Relaxed structures from a DFT study of Sn on Ga's site at the threading edge (a-type) dislocation in GaN (P63mc)

They can include metastable forms and reference structures, such as a clean host or a free molecule. Learned potentials proposed many of the starting structures, and made any amorphous part.

The defect in the dipole's cell (Ga339N340Sn, net moment 1 μB), relaxed in r2SCAN:
680
Lattice="27.1054 0 -0.0001 1.511 27.6512 -0.0001 0 0 10.3674" pbc="T T T"
Ga 16.19 1.606 0
Ga 22.862 1.6 -0.001
Ga 12.82 1.767 0
Ga 26.253 1.758 0
Ga 2.56 1.939 0
Ga 9.427 1.948 0
Ga 4.124 4.737 0.001
Ga 7.868 4.753 0.002
Ga 17.973 9.799 0.002
Ga 21.074 9.767 0.001
Ga 24.165 9.847 0.002
Ga 14.909 9.936 0.001
Ga 27.195 10.042 0.001
Ga 11.895 10.126 0.001
Ga 19.516 12.535 0.001
Ga 22.579 12.56 0.001
Ga 16.493 12.684 0
Ga 25.589 12.761 0
Ga 13.499 12.89 0.001
Ga 1.444 13.055 -0.001
Ga 10.525 13.119 0.001
Ga 4.452 13.264 -0.001
Ga 7.514 13.283 0
Ga 15.073 15.658 0.001
Ga 26.982 15.766 0
Ga 12.076 15.858 0.003
Ga 2.897 15.971 0.002
Ga 9.045 16.011 0.003
Ga 5.969 16.053 0.002
Ga 16.723 18.409 0.007
Ga 25.335 18.474 0.007
Ga 13.691 18.601 0.004
Ga 1.278 18.682 0.004
Ga 10.618 18.744 0.004
Ga 4.381 18.794 0.003
Ga 7.506 18.814 0.003
Ga 12.325 21.448 0
Ga 2.67 21.492 0
Ga 9.113 21.543 0.001
Ga 5.897 21.56 0.001
Ga 21.035 23.692 0.009
Ga 17.519 23.892 0.007
Ga 24.566 23.926 0
Ga 14.135 24.079 0.001
Ga 27.964 24.108 0
Ga 4.205 24.249 0
Ga 10.804 24.23 0.001
Ga 7.508 24.288 0
Ga 19.346 26.485 0
Ga 22.723 26.49 0
Ga 15.938 26.659 0.003
Ga 26.151 26.673 0.001
Ga 2.451 26.849 0.001
Ga 12.551 26.84 0.001
Ga 5.839 26.999 0
Ga 9.176 26.996 0
N 17.975 9.805 1.946
N 21.077 9.772 1.945
N 14.904 9.945 1.948
N 24.17 9.853 1.945
N 11.877 10.139 1.946
N 27.211 10.051 1.943
N 3.035 10.375 1.924
N 8.942 10.415 1.925
N 5.988 10.649 1.901
N 19.522 12.546 1.936
N 22.573 12.573 1.936
N 16.498 12.69 1.941
N 25.582 12.771 1.939
N 13.506 12.909 1.946
N 1.435 13.066 1.937
N 10.531 13.131 1.939
N 4.437 13.292 1.93
N 7.526 13.311 1.931
N 21.03 15.268 1.92
N 18.035 15.404 1.928
N 24.022 15.466 1.93
N 15.076 15.677 1.945
N 26.973 15.782 1.941
N 12.082 15.876 1.944
N 2.887 15.989 1.94
N 9.055 16.028 1.942
N 5.969 16.067 1.941
N 19.554 18.053 1.886
N 22.472 18.078 1.882
N 16.68 18.433 1.947
N 25.362 18.499 1.943
N 13.671 18.619 1.946
N 1.29 18.696 1.944
N 4.386 18.802 1.946
N 7.508 18.821 1.947
N 10.615 18.756 1.947
N 18.528 21.156 1.908
N 23.546 21.235 1.887
N 15.439 21.314 1.938
N 26.62 21.356 1.94
N 2.7 21.492 1.95
N 19.522 1.524 1.964
N 16.194 1.581 1.966
N 22.86 1.571 1.965
N 12.818 1.744 1.965
N 26.258 1.732 1.964
N 2.566 1.916 1.967
N 9.422 1.927 1.968
N 5.997 2.092 1.974
N 17.883 4.271 1.96
N 21.165 4.259 1.96
N 24.474 4.332 1.961
N 14.588 4.365 1.962
N 0.734 4.497 1.963
N 11.243 4.532 1.964
N 4.171 4.71 1.972
N 7.819 4.727 1.973
N 19.524 7.002 1.954
N 22.733 7.025 1.954
N 16.323 7.066 1.955
N 25.956 7.141 1.954
N 13.121 7.206 1.956
N 2.094 7.36 1.952
N 9.893 7.41 1.954
N 5.212 7.796 1.951
N 6.78 7.806 1.952
N 9.106 21.542 1.953
N 12.29 21.454 1.95
N 5.905 21.556 1.952
N 21.042 23.624 1.988
N 17.498 23.882 1.972
N 24.596 23.926 1.965
N 14.12 24.07 1.962
N 27.978 24.094 1.96
N 4.21 24.232 1.96
N 10.801 24.217 1.961
N 7.508 24.275 1.96
N 19.351 26.451 1.972
N 22.719 26.454 1.972
N 15.936 26.635 1.967
N 26.157 26.648 1.964
N 2.454 26.823 1.963
N 12.549 26.819 1.964
N 5.836 26.975 1.966
N 9.179 26.974 1.967
Sn 22.044 20.02 2.54
Ga 17.852 0.665 2.592
Ga 21.194 0.667 2.592
Ga 14.471 0.825 2.593
Ga 24.594 0.833 2.593
Ga 0.895 1.008 2.594
Ga 11.083 1.007 2.594
Ga 4.312 1.177 2.591
Ga 7.681 1.177 2.591
Ga 16.219 3.431 2.592
Ga 19.521 3.374 2.592
Ga 22.832 3.419 2.592
Ga 12.882 3.586 2.593
Ga 26.189 3.569 2.593
Ga 2.486 3.755 2.597
Ga 9.499 3.77 2.597
Ga 5.997 3.97 2.597
Ga 17.909 6.115 2.593
Ga 21.135 6.101 2.592
Ga 14.686 6.21 2.592
Ga 24.374 6.173 2.592
Ga 0.53 6.333 2.591
Ga 11.449 6.374 2.591
Ga 3.82 6.532 2.592
Ga 8.175 6.553 2.594
Ga 19.519 8.841 2.595
Ga 16.4 8.907 2.596
Ga 22.65 8.863 2.595
Ga 13.322 9.049 2.596
Ga 25.758 8.977 2.596
Ga 1.701 9.185 2.597
Ga 10.29 9.242 2.597
Ga 4.611 9.552 2.59
Ga 7.378 9.568 2.59
Ga 17.975 11.636 2.595
Ga 21.057 11.6 2.593
Ga 24.132 11.684 2.594
Ga 14.939 11.787 2.595
Ga 27.152 11.892 2.592
Ga 11.943 11.991 2.593
Ga 3.007 12.196 2.592
Ga 8.971 12.236 2.593
Ga 5.987 12.404 2.592
Ga 19.502 14.358 2.592
Ga 22.577 14.387 2.591
Ga 16.486 14.52 2.592
Ga 25.584 14.601 2.591
Ga 13.517 14.757 2.593
Ga 1.438 14.897 2.592
Ga 10.525 14.963 2.593
Ga 4.446 15.095 2.595
Ga 7.505 15.115 2.595
Ga 21.02 17.051 2.579
Ga 18.027 17.211 2.593
Ga 24.017 17.28 2.596
Ga 15.111 17.523 2.595
Ga 26.943 17.617 2.594
Ga 12.103 17.712 2.594
Ga 2.866 17.811 2.594
Ga 5.953 17.887 2.594
Ga 9.047 17.851 2.594
Ga 19.658 19.827 2.591
Ga 16.896 20.27 2.591
Ga 25.145 20.321 2.593
Ga 1.149 20.522 2.587
Ga 13.819 20.453 2.587
Ga 4.321 20.629 2.59
Ga 7.503 20.649 2.591
Ga 10.675 20.587 2.59
Ga 19.132 22.898 2.605
Ga 22.961 22.986 2.599
Ga 15.739 23.125 2.588
Ga 26.35 23.168 2.588
Ga 2.579 23.318 2.589
Ga 12.42 23.283 2.589
Ga 5.871 23.388 2.59
Ga 9.141 23.375 2.59
Ga 21.032 25.534 2.592
Ga 17.594 25.716 2.592
Ga 24.492 25.752 2.592
Ga 14.198 25.901 2.592
Ga 27.9 25.923 2.591
Ga 4.176 26.07 2.591
Ga 7.508 26.117 2.591
Ga 10.833 26.057 2.591
N 17.913 6.12 4.546
N 21.129 6.107 4.546
N 14.711 6.21 4.545
N 24.349 6.178 4.544
N 0.449 6.324 4.541
N 11.533 6.361 4.542
N 3.563 6.491 4.521
N 8.438 6.509 4.522
N 19.516 8.836 4.539
N 16.402 8.897 4.539
N 22.643 8.857 4.538
N 13.338 9.033 4.538
N 25.742 8.965 4.536
N 1.664 9.164 4.532
N 10.331 9.218 4.534
N 4.539 9.536 4.502
N 7.453 9.552 4.503
N 17.967 11.622 4.534
N 21.056 11.588 4.532
N 24.14 11.669 4.532
N 14.93 11.767 4.536
N 27.162 11.873 4.533
N 11.938 11.969 4.537
N 3.005 12.189 4.523
N 8.977 12.229 4.525
N 5.989 12.367 4.512
N 19.497 14.343 4.523
N 22.589 14.367 4.522
N 16.472 14.5 4.53
N 25.603 14.58 4.528
N 13.505 14.735 4.537
N 1.451 14.883 4.531
N 10.516 14.95 4.534
N 4.456 15.077 4.528
N 7.498 15.097 4.529
N 21.038 17.032 4.497
N 18.031 17.195 4.519
N 24.029 17.255 4.519
N 15.114 17.504 4.538
N 26.947 17.603 4.534
N 12.1 17.699 4.54
N 2.871 17.8 4.536
N 9.042 17.841 4.538
N 5.952 17.879 4.537
N 19.711 19.779 4.489
N 16.953 20.261 4.542
N 25.111 20.324 4.54
N 13.834 20.448 4.546
N 1.142 20.522 4.543
N 4.319 20.632 4.544
N 10.677 20.586 4.546
N 7.502 20.652 4.545
N 17.849 0.687 4.56
N 21.197 0.69 4.559
N 14.47 0.851 4.557
N 24.592 0.86 4.556
N 0.894 1.038 4.557
N 11.083 1.032 4.558
N 4.317 1.211 4.562
N 7.676 1.209 4.562
N 16.22 3.447 4.553
N 19.521 3.389 4.553
N 22.83 3.438 4.553
N 12.889 3.601 4.554
N 26.18 3.588 4.553
N 2.473 3.77 4.561
N 9.512 3.781 4.561
N 5.997 4.03 4.573
N 22.254 19.852 4.574
N 19.167 22.93 4.572
N 22.917 22.964 4.566
N 15.751 23.14 4.559
N 26.337 23.188 4.556
N 2.576 23.338 4.553
N 12.423 23.297 4.554
N 5.869 23.404 4.551
N 9.14 23.389 4.552
N 21.035 25.556 4.569
N 17.595 25.745 4.559
N 24.485 25.771 4.558
N 14.198 25.928 4.557
N 27.898 25.954 4.555
N 4.179 26.099 4.556
N 7.507 26.139 4.556
N 10.829 26.083 4.557
Ga 4.885 7.714 5.087
Ga 7.111 7.728 5.088
Ga 19.522 1.546 5.183
Ga 16.191 1.606 5.183
Ga 22.862 1.599 5.183
Ga 12.819 1.769 5.184
Ga 26.254 1.76 5.184
Ga 2.561 1.941 5.184
Ga 9.426 1.949 5.184
Ga 5.997 2.126 5.181
Ga 17.883 4.286 5.182
Ga 21.163 4.275 5.182
Ga 14.594 4.379 5.18
Ga 24.466 4.351 5.18
Ga 0.714 4.511 5.178
Ga 11.263 4.543 5.178
Ga 4.124 4.737 5.185
Ga 7.867 4.753 5.185
Ga 19.523 7.007 5.182
Ga 22.72 7.031 5.182
Ga 16.335 7.068 5.182
Ga 25.911 7.143 5.18
Ga 13.167 7.203 5.18
Ga 1.947 7.351 5.18
Ga 10.043 7.398 5.18
Ga 17.973 9.799 5.185
Ga 21.074 9.768 5.185
Ga 24.165 9.847 5.185
Ga 14.908 9.933 5.185
Ga 27.196 10.04 5.185
Ga 11.894 10.124 5.185
Ga 3.013 10.373 5.179
Ga 8.968 10.412 5.18
Ga 5.99 10.572 5.168
Ga 19.518 12.537 5.186
Ga 22.578 12.562 5.186
Ga 16.488 12.675 5.186
Ga 25.593 12.755 5.184
Ga 13.497 12.888 5.184
Ga 1.445 13.054 5.182
Ga 10.524 13.118 5.184
Ga 4.452 13.263 5.183
Ga 7.513 13.282 5.184
Ga 21.037 15.261 5.178
Ga 18.03 15.392 5.188
Ga 24.033 15.449 5.185
Ga 15.068 15.654 5.184
Ga 26.986 15.763 5.183
Ga 12.073 15.857 5.186
Ga 2.899 15.97 5.186
Ga 9.043 16.01 5.187
Ga 5.969 16.052 5.186
Ga 19.597 18.05 5.198
Ga 22.455 18.1 5.192
Ga 16.699 18.41 5.179
Ga 25.354 18.479 5.178
Ga 13.677 18.602 5.188
Ga 1.29 18.683 5.187
Ga 10.612 18.744 5.188
Ga 4.386 18.795 5.187
Ga 7.505 18.814 5.187
Ga 18.647 21.128 5.203
Ga 23.419 21.155 5.206
Ga 15.472 21.303 5.194
Ga 26.602 21.354 5.189
Ga 2.695 21.497 5.185
Ga 9.106 21.545 5.186
Ga 12.298 21.453 5.187
Ga 5.903 21.561 5.185
Ga 21.037 23.667 5.192
Ga 17.502 23.906 5.189
Ga 24.582 23.935 5.189
Ga 14.123 24.089 5.186
Ga 27.975 24.119 5.185
Ga 10.799 24.234 5.185
Ga 4.21 24.253 5.184
Ga 7.508 24.291 5.184
Ga 19.347 26.48 5.184
Ga 22.724 26.485 5.183
Ga 15.934 26.664 5.187
Ga 26.155 26.677 5.187
Ga 12.548 26.845 5.186
Ga 2.454 26.853 5.185
Ga 5.84 27.001 5.183
Ga 9.175 26.998 5.184
N 19.523 1.524 7.148
N 16.194 1.581 7.149
N 22.86 1.571 7.149
N 12.818 1.744 7.149
N 26.256 1.73 7.148
N 17.883 4.272 7.144
N 21.165 4.259 7.143
N 24.473 4.332 7.144
N 14.588 4.365 7.145
N 0.733 4.496 7.147
N 11.243 4.532 7.148
N 19.524 7.003 7.138
N 22.733 7.026 7.138
N 16.323 7.067 7.139
N 25.955 7.141 7.138
N 13.121 7.206 7.14
N 2.094 7.36 7.136
N 9.893 7.41 7.138
N 5.212 7.795 7.135
N 6.781 7.805 7.136
N 17.976 9.808 7.13
N 21.077 9.773 7.129
N 14.905 9.946 7.132
N 24.17 9.854 7.129
N 11.877 10.14 7.13
N 27.211 10.05 7.127
N 3.035 10.375 7.108
N 8.943 10.415 7.109
N 5.988 10.648 7.085
N 19.524 12.553 7.121
N 22.573 12.576 7.12
N 16.499 12.695 7.127
N 25.583 12.77 7.124
N 13.507 12.909 7.129
N 1.436 13.065 7.121
N 10.531 13.131 7.123
N 4.438 13.291 7.114
N 7.526 13.311 7.115
N 21.035 15.284 7.099
N 18.04 15.417 7.12
N 24.025 15.465 7.117
N 15.078 15.678 7.128
N 26.976 15.78 7.124
N 12.083 15.876 7.128
N 2.888 15.988 7.124
N 9.056 16.029 7.126
N 5.97 16.067 7.125
N 19.569 18.096 7.108
N 22.488 18.116 7.107
N 16.682 18.433 7.121
N 25.374 18.496 7.118
N 13.673 18.619 7.131
N 1.294 18.696 7.128
N 4.388 18.802 7.13
N 7.509 18.821 7.131
N 10.616 18.756 7.131
N 18.554 21.151 7.138
N 23.508 21.183 7.144
N 15.46 21.303 7.145
N 26.616 21.351 7.14
N 2.699 21.49 7.138
N 9.108 21.541 7.138
N 12.297 21.451 7.139
N 5.905 21.556 7.138
N 14.124 24.067 7.147
N 27.975 24.091 7.145
N 4.209 24.231 7.144
N 10.802 24.216 7.145
N 7.509 24.275 7.145
N 26.153 26.642 7.15
N 2.453 26.822 7.148
N 12.55 26.818 7.149
N 2.565 1.915 7.151
N 9.422 1.927 7.152
N 5.997 2.091 7.158
N 4.171 4.709 7.156
N 7.819 4.727 7.157
N 21.035 23.627 7.165
N 17.5 23.884 7.154
N 24.581 23.909 7.151
N 19.351 26.452 7.155
N 22.719 26.454 7.154
N 15.936 26.636 7.151
N 5.836 26.974 7.15
N 9.18 26.973 7.151
Ga 22.149 19.958 7.633
Ga 19.911 19.934 7.651
Ga 17.852 0.665 7.775
Ga 21.195 0.667 7.775
Ga 14.471 0.825 7.777
Ga 24.592 0.828 7.777
Ga 0.894 1.007 7.778
Ga 11.084 1.006 7.778
Ga 4.312 1.177 7.775
Ga 7.681 1.177 7.775
Ga 16.219 3.432 7.776
Ga 19.521 3.374 7.776
Ga 22.832 3.419 7.775
Ga 12.882 3.586 7.776
Ga 26.189 3.567 7.776
Ga 2.486 3.755 7.781
Ga 9.499 3.77 7.781
Ga 5.997 3.97 7.781
Ga 17.909 6.116 7.776
Ga 21.135 6.102 7.776
Ga 14.686 6.21 7.776
Ga 24.374 6.174 7.775
Ga 0.53 6.332 7.775
Ga 11.449 6.374 7.775
Ga 3.82 6.532 7.776
Ga 8.175 6.553 7.777
Ga 19.519 8.842 7.778
Ga 16.401 8.909 7.779
Ga 22.65 8.864 7.778
Ga 25.757 8.977 7.779
Ga 13.322 9.05 7.78
Ga 1.701 9.185 7.781
Ga 10.291 9.242 7.781
Ga 4.611 9.552 7.774
Ga 7.378 9.568 7.774
Ga 17.977 11.64 7.778
Ga 21.057 11.602 7.777
Ga 24.132 11.686 7.777
Ga 14.941 11.79 7.779
Ga 27.153 11.892 7.776
Ga 11.944 11.991 7.777
Ga 3.007 12.195 7.776
Ga 8.972 12.236 7.776
Ga 5.987 12.404 7.776
Ga 19.51 14.37 7.772
Ga 22.575 14.394 7.772
Ga 16.491 14.528 7.777
Ga 25.586 14.601 7.775
Ga 13.519 14.758 7.776
Ga 1.44 14.896 7.775
Ga 10.526 14.963 7.777
Ga 4.447 15.095 7.778
Ga 7.506 15.115 7.779
Ga 21.036 17.079 7.754
Ga 18.045 17.239 7.769
Ga 24.024 17.286 7.766
Ga 15.12 17.525 7.774
Ga 26.946 17.617 7.774
Ga 12.106 17.713 7.777
Ga 2.868 17.81 7.778
Ga 5.954 17.887 7.778
Ga 9.048 17.852 7.778
Ga 16.95 20.254 7.779
Ga 25.121 20.31 7.774
Ga 13.833 20.45 7.776
Ga 1.144 20.519 7.775
Ga 4.32 20.628 7.775
Ga 7.504 20.649 7.776
Ga 10.679 20.586 7.776
Ga 19.147 22.907 7.778
Ga 22.926 22.94 7.77
Ga 15.748 23.121 7.772
Ga 26.339 23.164 7.77
Ga 2.576 23.317 7.773
Ga 12.423 23.282 7.773
Ga 5.87 23.388 7.774
Ga 9.142 23.375 7.774
Ga 21.034 25.534 7.771
Ga 17.595 25.716 7.777
Ga 24.484 25.737 7.775
Ga 14.2 25.899 7.777
Ga 27.898 25.92 7.776
Ga 4.175 26.069 7.775
Ga 7.508 26.116 7.775
Ga 10.834 26.056 7.775
N 17.848 0.69 9.743
N 21.198 0.693 9.742
N 14.471 0.848 9.741
N 24.591 0.857 9.739
N 0.892 1.035 9.741
N 11.085 1.029 9.742
N 4.316 1.209 9.746
N 7.676 1.207 9.746
N 16.219 3.447 9.737
N 19.521 3.39 9.737
N 22.83 3.439 9.736
N 12.89 3.6 9.738
N 26.18 3.587 9.737
N 2.473 3.769 9.744
N 9.513 3.78 9.745
N 17.913 6.12 9.73
N 21.129 6.108 9.729
N 14.71 6.21 9.729
N 24.349 6.179 9.728
N 0.449 6.324 9.724
N 11.534 6.361 9.726
N 3.562 6.491 9.705
N 8.438 6.509 9.706
N 19.516 8.836 9.723
N 16.402 8.898 9.723
N 22.644 8.858 9.722
N 13.339 9.035 9.722
N 25.742 8.966 9.719
N 1.663 9.165 9.716
N 10.332 9.219 9.717
N 4.539 9.537 9.686
N 7.453 9.553 9.686
N 17.966 11.623 9.717
N 21.056 11.588 9.716
N 24.141 11.669 9.715
N 14.934 11.773 9.72
N 27.159 11.877 9.717
N 11.94 11.971 9.72
N 3.004 12.19 9.707
N 8.977 12.23 9.709
N 5.989 12.368 9.696
N 19.497 14.34 9.704
N 22.589 14.365 9.705
N 16.485 14.516 9.715
N 25.594 14.592 9.713
N 13.511 14.739 9.721
N 1.446 14.886 9.715
N 10.519 14.952 9.718
N 4.454 15.079 9.712
N 7.499 15.099 9.713
N 21.034 16.999 9.67
N 18.07 17.236 9.699
N 24.003 17.283 9.697
N 15.137 17.51 9.722
N 26.929 17.609 9.719
N 12.111 17.702 9.724
N 2.862 17.802 9.72
N 9.045 17.843 9.722
N 5.95 17.881 9.721
N 20.246 19.856 9.722
N 21.822 19.872 9.727
N 17.109 20.242 9.732
N 24.968 20.302 9.727
N 13.885 20.445 9.733
N 28.199 20.519 9.731
N 4.304 20.632 9.73
N 10.693 20.586 9.731
N 7.502 20.652 9.73
N 22.876 22.973 9.74
N 15.773 23.13 9.741
N 26.314 23.176 9.738
N 2.567 23.334 9.736
N 12.432 23.293 9.738
N 5.867 23.402 9.735
N 9.143 23.387 9.736
N 17.602 25.736 9.745
N 24.478 25.764 9.742
N 14.204 25.92 9.741
N 27.893 25.946 9.74
N 4.176 26.096 9.74
N 7.507 26.137 9.739
N 10.832 26.079 9.741
N 5.997 4.029 9.757
N 19.204 22.935 9.751
N 21.035 25.571 9.75
Ga 4.885 7.714 10.27
Ga 7.111 7.728 10.271
Ga 19.643 18.085 10.34
Ga 22.416 18.097 10.33
Ga 23.251 21.149 10.317
Ga 19.522 1.547 10.366
Ga 5.997 2.125 10.365
Ga 17.883 4.286 10.365
Ga 21.163 4.275 10.365
Ga 14.594 4.38 10.364
Ga 24.467 4.351 10.364
Ga 0.713 4.511 10.362
Ga 11.264 4.542 10.362
Ga 19.523 7.007 10.366
Ga 22.72 7.031 10.365
Ga 16.334 7.068 10.365
Ga 25.911 7.144 10.363
Ga 13.167 7.204 10.363
Ga 1.947 7.352 10.364
Ga 10.043 7.398 10.364
Ga 3.013 10.374 10.363
Ga 8.968 10.412 10.364
Ga 5.99 10.573 10.352
Ga 21.035 15.246 10.366
Ga 18.047 15.411 10.364
Ga 24.021 15.46 10.366
Ga 18.834 21.103 10.358
Ga 15.553 21.287 10.36
Ga 26.527 21.34 10.363
